Relaxed crystal structures

CaHI (P4/nmm), relaxed in r2SCAN:
{"group": "P4/nmm", "origin": 2, "cell": {"a": 4.018, "c": 9.11}, "sites": [["Ca", "2c", 0.25, 0.25, 0.1338], ["H", "2a", 0.75, 0.25, 0], ["I", "2c", 0.25, 0.25, 0.6919]]}

Cs2GaH4I (I-42m), relaxed in r2SCAN:
{"group": "I-42m", "cell": {"a": 6.802, "c": 9.373}, "sites": [["Cs", "4d", 0, 0.5, 0.25], ["Ga", "2a", 0, 0, 0], ["I", "2b", 0, 0, 0.5], ["H", "8i", 0.1347, 0.1347, 0.0961]]}

Cs3AlH4I2 (P4/nbm), relaxed in r2SCAN:
{"group": "P4/nbm", "origin": 2, "cell": {"a": 6.626, "c": 14.318}, "sites": [["Al", "2c", 0.75, 0.25, 0], ["H", "8m", 0.8899, 0.1101, 0.0671], ["Cs", "4g", 0.25, 0.25, 0.1841], ["Cs", "2b", 0.25, 0.25, 0.5], ["I", "4h", 0.75, 0.25, 0.3404]]}

Cs3AlH4I2 (C2), relaxed in r2SCAN:
{"group": "C2", "cell": {"a": 11.358, "b": 7.284, "c": 7.817, "beta": 94.84}, "sites": [["Al", "2a", 0, 0, 0], ["Cs", "2b", 0, 0.0105, 0.5], ["Cs", "4c", 0.3394, -0.0077, 0.1635], ["I", "4c", 0.665, 0.0826, 0.3356], ["H", "4c", 1.0725, 0.1334, 0.1398], ["H", "4c", 0.906, 0.8796, 1.0966]]}

Cs2GaH4I (P4/nbm), relaxed in r2SCAN:
{"group": "P4/nbm", "origin": 2, "cell": {"a": 6.709, "c": 9.519}, "sites": [["Ga", "2c", 0.75, 0.25, 0], ["H", "8m", 0.8859, 0.1141, 0.0966], ["Cs", "4g", 0.25, 0.25, 0.2656], ["I", "2d", 0.75, 0.25, 0.5]]}

Cs2GaH4I (P21/m), relaxed in r2SCAN:
{"group": "P2_1/m", "cell": {"a": 4.715, "b": 9.339, "c": 9.453, "beta": 93.12}, "sites": [["Cs", "4f", 0.0266, 0.0117, 0.2411], ["Ga", "2e", 0.5324, 0.25, 0.5154], ["H", "2e", 0.4399, 0.25, 0.3515], ["H", "2e", 0.8715, 0.25, 0.5293], ["H", "4f", 0.422, 0.11, 0.5879], ["I", "2e", 0.5056, 0.25, 0.9831]]}
